Relaxed surfaces of AgCd3 (Fm-3m)

Miller indices refer to the conventional cell with roughly a = 6.8 Å. A slab's termination, or an adsorbate's site, needn't be the most stable one. Unless it was free, the lattice is the bulk crystal's, which may come from another functional.

A (211) slab (8 Ag and 24 Cd atoms), relaxed in r2SCAN with the first 16 atoms held:
32
Lattice="4.8213 0 0 0 11.8096 0 0 0 24.1425" pbc="T T F"
Cd 0 0.984 9.984
Ag 0 3.937 9.984
Cd 0 6.889 9.984
Cd 0 9.841 9.984
Ag 2.411 0 11.375
Cd 2.411 2.952 11.375
Cd 2.411 5.905 11.375
Cd 2.411 8.857 11.375
Cd 0 1.968 12.767
Cd 0 4.921 12.767
Ag 0 7.873 12.767
Cd 0 10.826 12.767
Cd 2.411 0.984 14.159
Ag 2.411 3.937 14.159
Cd 2.411 6.889 14.159
Cd 2.411 9.841 14.159
Cd 0 8.363 7.311
Cd 0 2.529 7.377
Cd 0 5.476 7.368
Cd 2.411 0.99 7.538
Ag 0 11.351 7.53
Cd 2.411 9.865 7.669
Ag 2.411 6.953 8.139
Cd 2.411 4.021 8.22
Cd 0 3.852 15.923
Ag 0 0.92 16.003
Cd 0 9.818 16.473
Cd 0 6.883 16.604
Ag 2.411 8.332 16.612
Cd 2.411 2.397 16.774
Cd 2.411 5.345 16.766
Cd 2.411 11.32 16.831

A (311) slab (14 Ag and 42 Cd atoms), relaxed in r2SCAN with the first 22 atoms held:
56
Lattice="8.3507 0 0 2.7836 9.232 0 0 0 28.7906" pbc="T T F"
Cd 8.351 2.518 11.826
Cd 9.742 7.134 11.826
Ag 5.567 3.357 12.339
Ag 6.959 7.973 12.339
Cd 2.784 4.196 12.853
Cd 4.175 8.812 12.853
Cd 6.959 0.42 13.367
Cd 8.351 5.036 13.367
Cd 4.175 1.259 13.881
Cd 5.567 5.875 13.881
Ag 1.392 2.098 14.395
Ag 2.784 6.714 14.395
Cd 6.959 2.937 14.909
Cd 8.351 7.553 14.909
Cd 4.175 3.777 15.423
Cd 5.567 8.393 15.423
Cd 0 0 15.937
Cd 1.392 4.616 15.937
Ag 5.567 0.839 16.451
Ag 6.959 5.455 16.451
Cd 2.784 1.679 16.965
Cd 4.175 6.295 16.965
Cd 2.858 4.225 7.612
Cd 6.035 3.23 7.651
Cd 8.224 5.047 8.019
Cd 6.764 0.524 8.062
Ag 3.889 1.44 8.337
Ag 5.29 5.875 8.331
Cd 7.399 7.839 8.278
Cd 4.585 8.668 8.277
Cd 0.822 2.257 8.505
Cd 2.128 6.943 8.546
Cd 4.182 3.78 10.087
Ag 8.282 0.036 10.433
Ag 9.722 4.611 10.445
Cd 5.498 0.848 10.8
Cd 6.936 5.477 10.76
Cd 2.616 1.35 10.917
Cd 4.213 6.668 10.885
Cd 8.519 2.847 17.874
Cd 9.705 6.761 17.906
Cd 5.636 3.348 17.99
Cd 6.982 7.952 18.03
Ag 4.196 8.817 18.346
Ag 2.852 4.16 18.358
Cd 6.953 0.416 18.703
Cd 3.439 6.485 20.244
Cd 1.962 1.94 20.285
Ag 7.245 2.757 20.453
Cd 9.332 4.76 20.513
Cd 6.519 5.59 20.513
Ag 8.628 7.554 20.459
Cd 4.37 3.673 20.729
Cd 5.693 8.381 20.772
Cd 5.1 0.966 21.14
Cd 11.06 9.204 21.179

A (111) slab (8 Ag and 24 Cd atoms), relaxed in r2SCAN with the first 14 atoms held:
32
Lattice="4.8213 0 0 0 8.3507 0 0 0 30.1462" pbc="T T F"
Cd 0 0 12.121
Cd 2.411 4.175 12.121
Ag 0 2.784 13.105
Ag 2.411 6.959 13.105
Cd 2.411 1.392 14.089
Cd 0 5.567 14.089
Cd 0 0 15.073
Cd 2.411 4.175 15.073
Cd 0 2.784 16.057
Cd 2.411 6.959 16.057
Ag 2.411 1.392 17.041
Ag 0 5.567 17.041
Cd 0 0 18.026
Cd 2.411 4.175 18.026
Cd 0 1.735 7.513
Cd 2.411 0.23 7.716
Cd 0 4.616 8.265
Ag 2.411 3.043 8.709
Ag 0 7.577 9.082
Cd 2.411 5.962 9.215
Cd 0 2.472 10.382
Cd 2.411 0.646 10.652
Cd 0 5.557 11.164
Cd 2.411 6.969 18.982
Cd 0 3.529 19.494
Cd 2.411 1.704 19.765
Cd 0 6.564 20.932
Ag 2.411 4.949 21.064
Ag 0 1.132 21.437
Cd 2.411 7.91 21.881
Cd 0 3.946 22.43
Cd 2.411 2.44 22.634

A (110) slab (6 Ag and 18 Cd atoms), relaxed in r2SCAN with the first 8 atoms held:
24
Lattice="4.8213 0 0 0 6.8183 0 0 0 26.4532" pbc="T T F"
Ag 0 0 12.021
Cd 2.411 1.705 12.021
Cd 0 3.409 12.021
Cd 2.411 5.114 12.021
Cd 2.411 0 14.432
Cd 0 1.705 14.432
Ag 2.411 3.409 14.432
Cd 0 5.114 14.432
Cd 0 3.409 6.869
Cd 2.411 1.69 7.005
Cd 2.411 5.128 7.005
Ag 0 0 7.256
Cd 2.411 0 9.54
Cd 0 1.775 9.535
Cd 0 5.043 9.535
Ag 2.411 3.409 9.652
Ag 0 0 16.801
Cd 2.411 1.634 16.918
Cd 0 3.409 16.913
Cd 2.411 5.184 16.918
Ag 2.411 3.409 19.197
Cd 0 1.719 19.448
Cd 0 5.099 19.448
Cd 2.411 0 19.584
